Relaxed structures from a DFT study of perovskite SrTiO3 with 1 Ba for Sr in 4 formula units; (001) film at -3% biaxial strain

They can include metastable forms, forms that only their symmetry keeps from distorting, and reference structures, such as a clean host or a free molecule. Many lattices were held, and may come from another functional. Learned potentials proposed many of the starting structures, and made any amorphous part.

A crystal, started in the perovskite structure (BaSr3Ti4O12), relaxed in LDA while clamped as a (001) film:
{"group": "Cmm2", "cell": {"a": 7.526, "b": 7.526, "c": 8.034}, "sites": [["Ba", "2a", 0, 0, 0.502], ["O", "4c", 0.25, 0.25, 0.4896], ["O", "4c", 0.25, 0.25, 0.9928], ["O", "4d", 0.2193, 0.5, 0.2416], ["O", "4d", 0.2223, 0, 0.751], ["O", "4e", 0, 0.2223, 0.234], ["O", "4e", 0, 0.2816, 0.7422], ["Sr", "2a", 0, 0, 0.0039], ["Sr", "2b", 0, 0.5, 0.0045], ["Sr", "2b", 0, 0.5, 0.5045], ["Ti", "4c", 0.25, 0.25, 0.2573], ["Ti", "4c", 0.25, 0.25, 0.7638]]}
